Relaxed surfaces of Sr3Ge2Se7 (P21/c)

Miller indices refer to the conventional cell with roughly a = 10.9 Å, b = 6.6 Å, c = 18.6 Å, beta = 101.5°. A slab's termination, or an adsorbate's site, needn't be the most stable one. Unless it was free, the lattice is the bulk crystal's, which may come from another functional.

A (100) slab (8 Ge, 28 Se and 12 Sr atoms), relaxed in r2SCAN+rVV10:
48
Lattice="6.6598 0 0 0 18.6546 0 0 0 25.9734" pbc="T T F"
Se 0.924 0.175 7.708
Se 2.406 9.502 7.708
Se 3.139 3.576 8.675
Se 0.19 12.903 8.675
Sr 4.752 0.947 8.787
Sr 5.238 10.274 8.787
Ge 2.078 8.635 9.775
Ge 1.252 17.962 9.775
Se 1.041 6.588 10.015
Se 2.289 15.915 10.015
Se 6.319 3.063 10.334
Se 3.67 12.391 10.334
Sr 4.687 5.596 10.485
Sr 5.303 14.924 10.485
Ge 1.979 3.025 10.605
Ge 1.351 12.352 10.605
Se 4.044 8.54 11.145
Se 5.946 17.867 11.145
Se 2.675 0.773 11.197
Se 0.655 10.1 11.197
Se 2.828 4.139 12.506
Se 0.502 13.466 12.506
Sr 5.097 1.998 12.984
Sr 1.767 7.33 12.989
Sr 4.893 11.325 12.984
Sr 1.563 16.657 12.989
Se 6.158 5.188 13.468
Se 3.832 14.516 13.468
Se 0.714 0.787 14.828
Se 6.005 8.555 14.777
Se 2.616 10.115 14.828
Se 3.985 17.882 14.777
Ge 5.309 6.303 15.368
Ge 4.681 15.63 15.368
Sr 1.357 3.731 15.489
Sr 1.973 13.058 15.489
Se 2.989 6.264 15.64
Se 0.34 15.591 15.64
Se 4.371 2.739 15.959
Se 5.618 12.067 15.959
Ge 5.408 0.693 16.198
Ge 4.582 10.02 16.198
Sr 1.422 8.38 17.187
Sr 1.908 17.708 17.187
Se 6.469 5.751 17.299
Se 3.52 15.079 17.299
Se 4.253 9.152 18.265
Se 5.736 18.48 18.265

A (100) slab (8 Ge, 28 Se and 12 Sr atoms), relaxed in r2SCAN+rVV10 with the first 12 atoms held:
48
Lattice="6.6598 0 0 0 18.6546 0 0 0 25.8786" pbc="T T F"
Se 6.458 3.549 11.927
Se 3.532 12.877 11.927
Sr 1.582 6.158 12.301
Sr 1.747 15.486 12.301
Se 4.884 7.124 12.885
Se 5.106 16.451 12.885
Se 1.554 0.052 12.993
Se 1.776 9.38 12.993
Sr 4.912 1.018 13.578
Sr 5.077 10.345 13.578
Se 3.128 3.627 13.951
Se 0.202 12.954 13.951
Se 6.444 3.044 8.001
Se 3.546 12.371 8.001
Sr 1.903 5.29 8.14
Sr 1.427 14.617 8.14
Se 5.766 6.283 9.089
Se 4.224 15.611 9.089
Se 2.453 7.733 9.752
Se 0.877 17.061 9.752
Ge 5.422 4.029 9.9
Ge 4.568 13.356 9.9
Sr 1.238 1.394 10.263
Se 3.116 3.843 10.334
Sr 2.091 10.721 10.263
Se 0.214 13.17 10.334
Se 4.522 0.608 10.408
Se 5.468 9.936 10.408
Ge 4.665 7.791 10.652
Ge 5.325 17.119 10.652
Ge 1.995 8.712 15.226
Ge 1.335 18.04 15.226
Se 6.446 3.334 15.545
Se 1.192 6.568 15.471
Se 3.544 12.661 15.545
Se 2.138 15.895 15.471
Sr 4.568 5.782 15.616
Sr 5.421 15.11 15.616
Ge 2.092 3.148 15.978
Ge 1.238 12.475 15.978
Se 4.207 8.77 16.126
Se 5.783 18.098 16.126
Se 2.436 0.893 16.79
Se 0.894 10.221 16.79
Sr 5.233 1.887 17.738
Sr 4.757 11.214 17.738
Se 3.114 4.132 17.877
Se 0.216 13.46 17.877

A (001) slab (8 Ge, 28 Se and 12 Sr atoms), relaxed in r2SCAN+rVV10 with the first 26 atoms held:
48
Lattice="6.6598 0 0 0 10.8961 0 0 0 33.6851" pbc="T T F"
Se 3.532 3.528 12.109
Se 0.202 5.527 12.432
Se 0.424 9.404 12.705
Se 3.633 6.998 13.302
Ge 1.329 7.33 13.375
Sr 1.944 1.41 13.747
Se 5.536 1.502 14.667
Sr 5.077 4.646 14.916
Sr 4.743 9.349 14.866
Se 1.776 3.883 15.748
Se 0.573 7.51 15.687
Se 2.658 0.199 16.572
Ge 4.729 1.318 16.841
Ge 1.93 5.895 16.844
Se 4.002 7.015 17.113
Se 4.884 3.331 17.938
Se 6.087 10.6 17.998
Sr 1.582 2.568 18.769
Sr 1.916 8.761 18.819
Se 1.124 5.712 19.019
Sr 4.716 5.804 19.938
Ge 5.331 10.78 20.31
Se 3.027 0.216 20.383
Se 6.236 8.705 20.98
Se 6.458 1.687 21.253
Se 3.128 3.686 21.576
Se 5.918 9.361 8.209
Ge 0.346 7.376 8.277
Se 5.836 5.468 8.452
Se 3.625 1.867 8.755
Se 2.525 7.344 8.912
Sr 1.743 10.49 9.673
Sr 1.74 4.255 9.829
Ge 4.51 1.747 10.919
Sr 5.105 7.763 10.894
Se 0.201 1.871 11.046
Se 3.782 10.558 11.893
Se 2.878 7.552 21.792
Se 6.458 5.343 22.639
Ge 2.149 5.467 22.766
Sr 1.555 10.347 22.791
Sr 4.92 2.959 23.856
Sr 4.917 7.619 24.012
Se 4.135 10.766 24.773
Se 3.035 5.347 24.93
Se 0.824 1.746 25.233
Ge 6.314 10.734 25.408
Se 0.741 8.749 25.476

A (10-2) slab (16 Ge, 56 Se and 24 Sr atoms), relaxed in r2SCAN+rVV10 with the first 40 atoms held:
96
Lattice="6.6598 0 0 0 25.7372 0 0 0 30.3149" pbc="T T F"
Se 6.236 2.508 11.998
Se 3.754 15.376 11.998
Se 1.776 9.619 12.253
Se 1.554 22.488 12.253
Ge 1.93 7.424 12.912
Ge 1.399 20.293 12.912
Sr 5.077 9.673 13.38
Sr 4.912 22.541 13.38
Se 4.002 6.445 13.517
Se 5.988 19.314 13.517
Sr 1.916 4.004 13.558
Sr 1.414 16.873 13.558
Ge 5.331 1.524 13.943
Ge 4.659 14.392 13.943
Se 3.027 1.239 14.128
Se 0.303 14.107 14.128
Se 3.532 12.454 14.561
Se 6.458 25.323 14.561
Se 0.573 7.11 14.873
Se 2.757 19.979 14.873
Se 6.087 3.293 15.442
Se 3.903 16.162 15.442
Se 0.202 10.817 15.754
Se 3.128 23.686 15.754
Se 3.633 9.165 16.187
Se 6.357 22.033 16.187
Ge 1.329 8.879 16.371
Ge 2.001 21.748 16.371
Se 2.658 3.958 16.797
Sr 4.743 6.399 16.757
Se 0.672 16.827 16.797
Sr 5.246 19.267 16.757
Sr 1.582 0.731 16.935
Sr 1.747 13.599 16.935
Ge 4.729 2.979 17.403
Ge 5.26 15.848 17.403
Se 4.884 0.784 18.062
Se 5.106 13.653 18.062
Se 0.424 7.895 18.317
Se 2.906 20.764 18.317
Se 6.293 11.363 7.785
Se 3.697 24.231 7.785
Se 2.691 6.248 8.125
Se 0.639 19.117 8.125
Se 6.18 4.035 8.355
Se 3.809 16.903 8.355
Se 2.793 11.764 9.075
Se 0.537 24.632 9.075
Sr 5.023 1.237 9.199
Ge 1.534 4.632 9.243
Sr 1.364 9.033 9.198
Sr 4.967 14.105 9.199
Ge 1.796 17.501 9.243
Sr 1.966 21.901 9.198
Ge 4.93 10.875 9.564
Ge 5.06 23.743 9.564
Se 5.047 8.63 10.25
Se 4.943 21.499 10.25
Se 2.795 3.045 10.445
Se 0.535 15.913 10.445
Sr 4.578 5.596 10.477
Sr 5.412 18.465 10.477
Se 0.783 5.973 11.426
Se 2.547 18.841 11.426
Se 5.63 12.109 11.48
Se 4.36 24.978 11.48
Sr 2.002 12.783 11.905
Sr 1.328 25.652 11.905
Sr 5.332 10.489 18.41
Sr 4.657 23.357 18.41
Se 2.3 11.162 18.835
Se 1.03 24.031 18.835
Se 5.877 4.43 18.889
Se 4.113 17.299 18.889
Sr 2.082 4.807 19.838
Sr 1.248 17.676 19.838
Se 3.865 7.359 19.87
Se 6.125 20.227 19.87
Se 1.613 1.773 20.065
Se 1.717 14.641 20.065
Ge 1.6 12.397 20.751
Ge 1.73 25.266 20.751
Sr 5.296 1.37 21.117
Ge 5.126 5.771 21.072
Sr 1.637 9.166 21.116
Sr 4.693 14.239 21.117
Ge 4.863 18.639 21.072
Sr 1.693 22.035 21.116
Se 6.123 11.508 21.24
Se 3.867 24.377 21.24
Se 0.479 6.369 21.96
Se 2.851 19.237 21.96
Se 3.969 4.155 22.19
Se 6.02 17.024 22.19
Se 2.963 11.909 22.53
Se 0.367 24.778 22.53

A (011) slab (16 Ge, 56 Se and 24 Sr atoms), relaxed in r2SCAN+rVV10 with the first 36 atoms held:
96
Lattice="10.8961 0 0 -3.6823 19.4625 0 0 0 28.0396" pbc="T T F"
Se 0.216 13.161 11.818
Se 2.041 17.902 11.977
Se 1.502 6.932 12.219
Ge 1.318 9.251 12.205
Se 7.563 14.581 12.205
Ge 4.054 18.985 12.206
Se 3.686 14.248 12.321
Se 2.057 3.223 12.387
Se 5.527 4.379 12.701
Se 3.331 10.228 12.726
Sr 10.602 1.373 12.895
Se 9.404 4.559 13.003
Se 5.669 17.433 13.086
Sr 4.409 1.212 13.192
Sr 5.804 12.166 13.252
Se 7.553 1.29 13.708
Se -0.296 9.874 13.877
Ge -0.116 12.305 13.958
Ge 7.33 4.879 14.082
Se 7.51 7.31 14.162
Se -0.339 15.894 14.332
Sr 1.41 5.018 14.787
Sr 2.805 15.972 14.848
Se -2.191 12.624 15.037
Se -2.137 19.213 14.953
Sr 7.508 15.81 15.144
Se 3.883 6.955 15.314
Se 1.687 12.805 15.339
Se 3.528 2.935 15.719
Se 5.157 13.961 15.653
Se -0.349 2.603 15.834
Ge 5.895 7.932 15.834
Se 5.712 10.252 15.821
Ge -0.523 17.661 15.833
Se 1.49 18.744 16.063
Se 6.998 4.022 16.222
Ge -0.158 15.699 7.488
Se -0.255 18.371 7.765
Se 7.544 8.175 8.473
Se 1.451 1.89 8.656
Se -2.138 15.162 8.78
Se 5.935 12.092 8.851
Sr 1.64 7.128 9.024
Se 1.638 15.045 9.007
Sr 2.675 17.98 9.029
Sr -3.284 18.032 9.1
Se 5.22 16.156 9.308
Se 3.873 9.115 9.354
Ge 3.191 0.526 9.53
Se -0.407 4.896 9.5
Se 3.568 4.994 9.479
Ge 6.072 9.863 9.506
Se 6.772 6.435 9.9
Se 5.275 1.421 9.96
Ge 1.669 3.833 10.117
Se 0.27 9.762 10.114
Sr 2.827 12.149 10.114
Sr -2.228 12.332 10.178
Se 8.846 0.488 10.31
Sr 7.657 3.498 10.629
Sr -0.394 16.008 11.158
Sr 9.234 7.454 11.386
Se -1.518 18.926 11.434
Ge 5.487 15.536 11.515
Se 7.106 9.881 11.666
Sr 4.675 7.357 12.026
Sr 2.539 9.827 16.014
Se 0.108 7.303 16.374
Ge 1.727 1.648 16.525
Se 5.049 17.72 16.606
Sr 8.876 9.729 16.653
Sr 7.608 1.175 16.881
Sr -0.444 13.686 17.41
Se -1.632 16.695 17.73
Sr 9.442 4.851 17.862
Sr 4.387 5.035 17.925
Se 6.944 7.421 17.925
Ge 5.545 13.351 17.922
Se 0.442 10.749 18.139
Se 1.939 15.762 18.08
Ge 1.142 7.32 18.534
Se 7.62 12.287 18.539
Ge 4.023 16.658 18.509
Se 3.646 12.19 18.56
Se 1.994 1.028 18.732
Se 3.341 8.068 18.685
Sr 6.815 18.614 18.94
Se 5.575 2.139 19.032
Sr 5.574 10.055 19.015
Sr 0.856 18.666 19.01
Se 1.279 5.091 19.188
Se 9.352 2.021 19.259
Se 5.763 15.293 19.383
Se -0.33 9.009 19.566
Se 3.786 18.275 20.275
Ge 7.372 1.485 20.551
